Relaxed crystal structures

Hf(CN2)2 (Pbcn), relaxed in HSE06:
{"group": "Pbcn", "cell": {"a": 9.038, "b": 8.461, "c": 6.042}, "sites": [["Hf", "4c", 0, 0.1061, 0.25], ["C", "8d", 0.2347, 0.1497, 0.6128], ["N", "8d", 0.1218, 0.0744, 0.5596], ["N", "8d", 0.1575, 0.2782, 0.1607]]}

BeP2N4 (R-3), relaxed in HSE06:
{"group": "R-3", "cell": {"a": 12.681, "c": 8.33}, "sites": [["Be", "18f", 0.0181, 0.2116, 0.2499], ["P", "18f", 0.0134, 0.2096, 0.9172], ["P", "18f", 0.0184, 0.2128, 0.5828], ["N", "18f", 0.0009, 0.6631, 0.7507], ["N", "18f", 0.0804, 0.2044, 0.7515], ["N", "18f", 0.0894, 0.2113, 0.0748], ["N", "18f", 0.0943, 0.2124, 0.4253]]}

Sr(N3)2 (Fddd), relaxed in HSE06:
{"group": "Fddd", "origin": 2, "cell": {"a": 6.122, "b": 11.581, "c": 12.033}, "sites": [["Sr", "8a", 0.125, 0.125, 0.125], ["N", "16g", 0.125, 0.125, 0.4993], ["N", "32h", 0.0216, 0.311, 0.9997]]}

Hf2ZrN4 (Cmcm), relaxed in HSE06:
{"group": "Cmcm", "cell": {"a": 3.101, "b": 10.357, "c": 10.395}, "sites": [["Hf", "8f", 0, 0.3682, 0.0727], ["Zr", "4c", 0, 0.1147, 0.25], ["N", "4a", 0, 0, 0], ["N", "4c", 0, 0.4736, 0.25], ["N", "8f", 0, 0.2702, 0.6208]]}

Hf2ZrN4 (Pnma), relaxed in HSE06:
{"group": "Pnma", "cell": {"a": 9.8, "b": 3.243, "c": 10.717}, "sites": [["Hf", "4c", 0.0694, 0.25, 0.1252], ["Zr", "4c", 0.107, 0.25, 0.5932], ["Hf", "4c", 0.2265, 0.25, 0.8545], ["N", "4c", 0.0103, 0.25, 0.7768], ["N", "4c", 0.2597, 0.25, 0.2166], ["N", "4c", 0.3582, 0.25, 0.4829], ["N", "4c", 0.3965, 0.25, 0.9705]]}

BeP2N4 (Fd-3m), relaxed in HSE06:
{"group": "Fd-3m", "origin": 2, "cell": {"a": 7.475}, "sites": [["Be", "8a", 0.125, 0.125, 0.125], ["P", "16d", 0.5, 0.5, 0.5], ["N", "32e", 0.2599, 0.2599, 0.2599]]}
